Relaxed point defects in AgTe2Cu2SCs3 (Cmcm)

Each is one defect in a periodic cell, named by the atoms that it adds and removes. Nearby atoms may have rearranged, and its site needn't be the most stable one. Unless it was free, the lattice is the bulk crystal's, which may come from another functional.

Ni in place of one Cu atom (Ag6Cs18Cu11NiS6Te12, charge +1, atomic moments summing to 1.7 μB), loosely relaxed in r2SCAN:
54
Lattice="-8.4745 -8.0795 0 8.4745 -8.0795 0 0 0 16.0156" pbc="T T T"
Ag 0.002 -0.014 0.018
Te 0 -13.93 1.401
Te -2.843 -5.825 1.368
Te 2.847 -5.825 1.369
Cs -5.561 -10.14 1.528
Cs 5.569 -10.136 1.527
Cs 0.003 -10.041 1.579
Ni 0.002 -15.957 2.74
Cu -2.834 -7.856 2.74
Cu 2.835 -7.856 2.742
Cs -2.897 -13.299 4.04
Cs 2.898 -13.302 4.041
S -2.83 -9.601 4.005
S 2.834 -9.601 4.005
Cs 0.001 -5.361 3.995
S 0.006 -1.513 3.973
Cu 0.006 -15.918 5.226
Cu -2.826 -7.855 5.268
Cu 2.828 -7.856 5.269
Cs 0.001 -10.063 6.442
Cs -5.59 -10.118 6.484
Cs 5.594 -10.12 6.481
Te 0.001 -13.912 6.6
Te -2.811 -5.821 6.637
Te 2.81 -5.821 6.638
Ag 0 -16.154 7.983
Ag -2.812 -8.074 8.013
Ag 2.815 -8.075 8.013
Te -2.811 -10.335 9.378
Te 2.819 -10.337 9.376
Te 0 -2.231 9.363
Cs -5.623 -6.055 9.589
Cs 0 -6.071 9.588
Cs 5.623 -6.054 9.587
Cu 2.825 -8.305 10.75
Cu -2.826 -8.303 10.75
Cu 0 -0.215 10.752
S 0 -14.637 12.025
Cs 0.002 -10.87 12.006
S -2.83 -6.559 12.015
S 2.829 -6.56 12.013
Cs -2.847 -2.829 12.002
Cs 2.851 -2.83 12.001
Cu -2.821 -8.307 13.275
Cu 2.822 -8.307 13.274
Cu 0.003 -0.221 13.282
Cs -5.604 -6.059 14.401
Cs 0.002 -6.086 14.434
Cs 5.606 -6.061 14.397
Te -2.808 -10.342 14.645
Te 2.813 -10.341 14.646
Te 0.007 -2.242 14.666
Ag -2.816 -8.081 16.011
Ag 2.821 -8.081 16.011

Ni in place of one Cu atom (Ag6Cs18Cu11NiS6Te12, charge +3), loosely relaxed in r2SCAN:
54
Lattice="-8.4745 -8.0795 0 8.4745 -8.0795 0 0 0 16.0156" pbc="T T T"
Ag -2.805 -8.093 0.018
Ag -8.391 -8.135 0.091
Cs -5.595 -10.448 0.952
Te 2.816 -5.938 1.349
Te -2.787 -5.811 1.328
Te -0.121 -13.967 1.445
Cs 0.102 -10.152 1.379
Cs 5.605 -10.095 1.411
Cu 2.823 -7.935 2.735
Ni -7.644 -7.711 2.681
Cu -3.663 -7.62 2.682
Cs 2.843 -13.044 3.949
S -6.83 -9.132 3.93
S 2.813 -9.646 4.017
S -4.465 -9.121 3.989
Cs -0.008 -5.636 3.984
Cs 5.561 -5.62 4.056
Cu -7.687 -7.579 5.159
Cu 2.814 -7.926 5.29
Cu -3.666 -7.613 5.286
Te -0.01 -13.887 6.6
Cs 0.075 -10.085 6.619
Cs 5.547 -10.139 6.629
Te 2.757 -5.926 6.676
Te -2.792 -5.817 6.651
Cs -5.65 -10.408 7.018
Ag -8.45 -8.064 7.942
Ag -2.836 -8.086 7.979
Ag 2.827 -8.12 8.078
Te 2.816 -10.367 9.446
Te -2.711 -10.324 9.386
Te -0.119 -2.185 9.389
Cs -5.637 -6.082 9.597
Cs -0.01 -6.064 9.64
Cs 5.65 -6.087 9.641
Cu -2.81 -8.301 10.745
Cu 2.829 -8.314 10.776
Cu -0.021 -0.183 10.776
S 0.022 -14.61 12.045
Cs 0.031 -10.973 12.004
S -2.857 -6.572 12.013
S 2.822 -6.564 12.021
Cs -2.842 -2.893 12.009
Cs 2.845 -2.777 12.002
Cu -2.785 -8.302 13.276
Cu 2.84 -8.315 13.268
Cu -0.003 -0.18 13.314
Cs 0.013 -6.098 14.395
Cs 5.648 -6.099 14.402
Cs -5.628 -6.081 14.457
Te 2.836 -10.375 14.588
Te -2.667 -10.329 14.627
Te -0.097 -2.234 14.625
Ag 2.845 -8.141 15.97

Ni in place of one Cu atom (Ag6Cs18Cu11NiS6Te12, atomic moments summing to 0.9 μB), loosely relaxed in r2SCAN:
54
Lattice="-8.4745 -8.0795 0 8.4745 -8.0795 0 0 0 16.0156" pbc="T T T"
Ag 0.004 -0.039 0.015
Te 0 -13.917 1.361
Te -2.836 -5.828 1.366
Te 2.842 -5.828 1.366
Cs -5.649 -10.096 1.548
Cs 5.655 -10.095 1.548
Cs 0.002 -10.1 1.574
Ni 0.002 -15.955 2.738
Cu -2.829 -7.859 2.74
Cu 2.832 -7.858 2.741
Cs -2.818 -13.354 4.023
Cs 2.82 -13.355 4.023
S -2.825 -9.602 4.006
S 2.829 -9.602 4.005
Cs 0.001 -5.303 3.992
S 0.005 -1.507 4.002
Cu 0.002 -15.904 5.257
Cu -2.826 -7.856 5.268
Cu 2.827 -7.857 5.268
Cs -5.652 -10.09 6.446
Cs 0.001 -10.095 6.44
Cs 5.654 -10.091 6.445
Te -2.816 -5.822 6.639
Te 2.816 -5.823 6.639
Te 0.001 -13.892 6.67
Ag -2.818 -8.073 8.011
Ag 2.82 -8.075 8.011
Ag 0.001 -0.001 7.995
Te -2.823 -10.331 9.374
Te 2.827 -10.331 9.375
Te 0.001 -2.245 9.369
Cs -5.656 -6.064 9.576
Cs 0 -6.052 9.585
Cs 5.657 -6.064 9.575
Cu -2.827 -8.301 10.749
Cu 2.827 -8.302 10.749
Cu 0 -0.216 10.746
S 0 -14.629 12.011
Cs 0.002 -10.901 12.004
S -2.828 -6.556 12.013
S 2.828 -6.556 12.012
Cs -2.823 -2.817 12.006
Cs 2.827 -2.817 12.005
Cu -2.824 -8.303 13.275
Cu 2.826 -8.302 13.275
Cu 0.002 -0.219 13.274
Cs -5.66 -6.075 14.436
Cs 0.001 -6.063 14.443
Cs 5.663 -6.075 14.435
Te -2.813 -10.336 14.644
Te 2.82 -10.335 14.644
Te 0.006 -2.266 14.621
Ag -2.82 -8.082 16.013
Ag 2.826 -8.082 16.014

Ni in place of one Cu atom (Ag6Cs18Cu11NiS6Te12, charge +2, atomic moments summing to 1 μB), loosely relaxed in r2SCAN:
54
Lattice="-8.4745 -8.0795 0 8.4745 -8.0795 0 0 0 16.0156" pbc="T T T"
Ag -2.811 -8.091 0.013
Ag -8.413 -8.128 0.075
Cs -5.595 -10.463 0.941
Cs 0.109 -10.154 1.347
Te -2.789 -5.813 1.336
Te -0.103 -13.948 1.413
Cs 5.589 -10.1 1.378
Te 2.822 -5.924 1.357
Cu 2.819 -7.932 2.734
Ni -7.639 -7.692 2.688
Cu -3.661 -7.627 2.682
S -6.831 -9.132 3.948
Cs 2.842 -13.039 3.96
S 2.822 -9.645 4.018
S -4.463 -9.129 3.988
Cs 0.006 -5.668 3.99
Cs 5.563 -5.648 4.055
Cu -7.666 -7.578 5.191
Cu 2.811 -7.923 5.293
Cu -3.673 -7.616 5.287
Te -0.021 -13.889 6.616
Te -2.796 -5.817 6.64
Cs 0.089 -10.104 6.658
Cs 5.541 -10.131 6.655
Te 2.769 -5.911 6.669
Cs -5.656 -10.416 7.028
Ag -8.458 -8.069 7.955
Ag -2.844 -8.083 7.983
Ag 2.817 -8.112 8.083
Te 2.828 -10.371 9.443
Te -2.71 -10.322 9.384
Te -0.11 -2.198 9.393
Cs -5.642 -6.08 9.614
Cs -0.004 -6.072 9.667
Cs 5.641 -6.092 9.655
Cu -2.804 -8.293 10.747
Cu 2.827 -8.312 10.775
Cu -0.029 -0.179 10.765
S 0.025 -14.606 12.039
Cs 0.04 -10.962 12.003
S -2.855 -6.554 12.012
S 2.829 -6.557 12.024
Cs -2.843 -2.893 12.009
Cs 2.849 -2.772 12.002
Cu -2.787 -8.293 13.273
Cu 2.833 -8.317 13.268
Cu -0.017 -0.186 13.299
Cs -5.63 -6.086 14.429
Cs 0.013 -6.1 14.365
Cs 5.639 -6.099 14.381
Te 2.852 -10.383 14.593
Te -2.676 -10.327 14.627
Te -0.09 -2.237 14.624
Ag 2.833 -8.13 15.964

Ni in place of one Cu atom (Ag12Cs36Cu23NiS12Te24, charge -1), relaxed in r2SCAN:
108
Lattice="0 16.159 0 16.9489 0 0 8.4745 8.0795 -16.0156" pbc="T T T"
Ag 11.298 16.158 -16.01
Ag 16.946 16.152 -16.007
Ag 22.6 16.158 -16.01
Ag 14.109 24.228 -16.008
Ag 19.789 24.232 -16.012
Ag 8.48 24.126 -15.924
Te 8.473 10.297 -14.648
Te 14.147 10.318 -14.64
Te 19.745 10.322 -14.645
Te 11.313 18.414 -14.648
Te 16.947 18.399 -14.632
Te 22.585 18.412 -14.648
Cs 16.949 22.217 -14.456
Cs 8.476 14.046 -14.448
Cs 14.109 14.119 -14.427
Cs 19.792 14.12 -14.427
Cs 11.214 22.292 -14.373
Cs 22.685 22.292 -14.376
Ni 8.47 8.262 -13.27
Cu 14.151 8.285 -13.27
Cu 19.737 8.288 -13.276
Cu 11.302 16.381 -13.274
Cu 16.96 16.363 -13.264
Cu 22.607 16.378 -13.275
Cs 11.211 10.686 -12.056
Cs 22.68 10.691 -12.054
S 14.155 6.542 -12.004
S 19.74 6.545 -12.008
S 8.469 6.564 -11.994
Cs 16.948 10.893 -12
S 11.306 14.638 -12.007
S 16.955 14.616 -12.003
S 22.593 14.635 -12.009
Cs 14.122 18.99 -12.006
Cs 19.775 18.992 -12.01
Cs 8.472 19.054 -12.02
Cu 19.751 8.293 -10.75
Cu 8.464 8.354 -10.781
Cu 14.147 8.289 -10.745
Cu 11.296 16.387 -10.748
Cu 16.957 16.359 -10.734
Cu 22.586 16.383 -10.748
Cs 16.948 6.049 -9.573
Cs 5.693 6.092 -9.627
Cs 11.25 6.096 -9.628
Cs 8.472 14.112 -9.604
Cs 14.109 14.119 -9.586
Cs 19.789 14.12 -9.582
Te 14.108 10.318 -9.374
Te 19.781 10.321 -9.376
Te 5.635 18.411 -9.368
Te 11.3 18.415 -9.367
Te 16.955 18.396 -9.368
Te 8.474 10.35 -9.307
Ag 8.475 8.038 -8.049
Ag 14.11 8.07 -8.005
Ag 19.788 8.069 -8.012
Ag 5.646 16.16 -8.004
Ag 11.303 16.158 -8.01
Ag 16.944 16.152 -7.994
Te 8.472 5.824 -6.621
Te 14.131 5.822 -6.639
Te 19.774 5.824 -6.637
Te 5.649 13.912 -6.637
Te 11.311 13.916 -6.635
Te 16.944 13.893 -6.644
Cs 5.668 10.094 -6.459
Cs 11.281 10.095 -6.457
Cs 16.951 10.088 -6.44
Cs 8.476 18.174 -6.448
Cs 14.136 18.161 -6.411
Cs 19.763 18.161 -6.411
Cu 2.835 7.858 -5.267
Cu 8.475 7.871 -5.275
Cu 14.13 7.855 -5.266
Cu 5.661 15.941 -5.259
Cu 11.308 15.947 -5.262
Cu 16.953 15.906 -5.241
Cs 16.949 5.229 -3.984
Cs 5.649 5.255 -4.001
Cs 11.299 5.255 -4.004
S 2.834 9.609 -4.009
S 8.473 9.607 -3.991
S 14.114 9.607 -4.01
Cs 2.824 13.343 -3.991
Cs 8.474 13.332 -4.007
Cs 14.127 13.345 -3.987
S 5.65 17.689 -3.998
S 11.3 17.694 -4
S 16.953 17.664 -3.998
Cu 2.831 7.867 -2.741
Cu 8.47 7.854 -2.74
Cu 14.106 7.865 -2.742
Cu 5.646 15.944 -2.734
Cu 11.291 15.948 -2.738
Cu 16.957 15.934 -2.7
Cs 8.473 2.007 -1.56
Cs 5.652 10.102 -1.564
Cs 11.292 10.101 -1.561
Cs 2.762 1.992 -1.481
Cs 14.187 1.989 -1.484
Cs 16.947 10.084 -1.544
Te 2.835 5.833 -1.369
Te 8.477 5.826 -1.359
Te 14.109 5.832 -1.369
Te 5.651 13.906 -1.369
Te 11.292 13.911 -1.371
Te 16.952 13.863 -1.397
